Relaxed point defects in W2S6Si (P2)

Each is one defect in a periodic cell, named by the atoms that it adds and removes. Nearby atoms may have rearranged, and its site needn't be the most stable one. Unless it was free, the lattice is the bulk crystal's, which may come from another functional.

One W vacancy (S48Si8W15), relaxed in r2SCAN+rVV10:
71
Lattice="-12.6384 0 -0.0074 31.596 11.0119 0.0186 -17.3844 0 -11.811" pbc="T T T"
W -15.856 2.733 -11.806
W -12.659 2.679 -11.787
W -11.067 5.449 -11.805
W -7.914 5.44 -11.798
W -4.748 5.468 -11.802
W -6.315 8.189 -11.781
W 3.2 8.213 -11.793
W 7.89 10.956 -11.794
W 4.724 10.884 -11.72
S -20.504 1.728 -10.306
S -1.612 7.264 -10.251
S 1.566 7.311 -10.254
S 9.484 10.022 -10.257
S 12.65 10.004 -10.312
S -14.269 1.763 -10.233
S -11.053 1.774 -10.24
S -17.4 1.855 -10.241
S -12.645 4.528 -10.237
S -9.489 4.504 -10.246
S -6.331 4.556 -10.237
S -3.165 4.558 -10.236
S -4.734 7.285 -10.226
S 4.746 7.256 -10.215
S 3.25 9.983 -10.155
S 6.364 10.018 -10.207
S -17.09 0.169 -7.071
S -12.869 2.872 -7.053
S 12.283 8.334 -7.051
S -10.585 0.078 -7.005
S -6.849 2.882 -7.01
S -4.468 5.602 -7.026
S 2.074 5.66 -7.028
S 5.923 8.432 -7.001
Si -11.724 1.497 -5.894
Si -5.653 1.497 -5.912
Si -5.664 4.252 -5.888
Si 0.928 4.252 -5.91
Si 0.858 7.01 -5.909
Si 7.045 7.01 -5.88
Si 7.144 9.762 -5.862
Si 13.395 9.761 -5.923
S -19.432 0.078 -4.811
S -10.528 2.881 -4.794
S -4.506 2.871 -4.753
S -0.266 5.602 -4.77
S 5.829 5.66 -4.762
S 14.617 8.434 -4.783
S -12.925 0.169 -4.743
S 8.256 8.336 -4.732
S -6.336 1.774 -1.567
S -3.119 1.762 -1.573
S 0.012 1.854 -1.565
S 4.739 4.504 -1.553
S 7.895 4.528 -1.562
S -1.585 4.558 -1.564
S 1.581 4.555 -1.562
S 12.622 7.285 -1.566
S 15.781 7.255 -1.569
S 14.163 10.018 -1.578
S 17.275 9.983 -1.629
S -9.524 1.728 -1.508
S 6.322 7.311 -1.538
S 9.5 7.263 -1.541
S 20.514 10.005 -1.464
S 23.68 10.022 -1.52
W 28.441 10.883 -0.056
W -4.73 2.679 -0.02
W -1.532 2.733 0
W 3.164 5.44 -0.001
W 14.203 8.189 -0.011
W 17.327 8.213 0.008
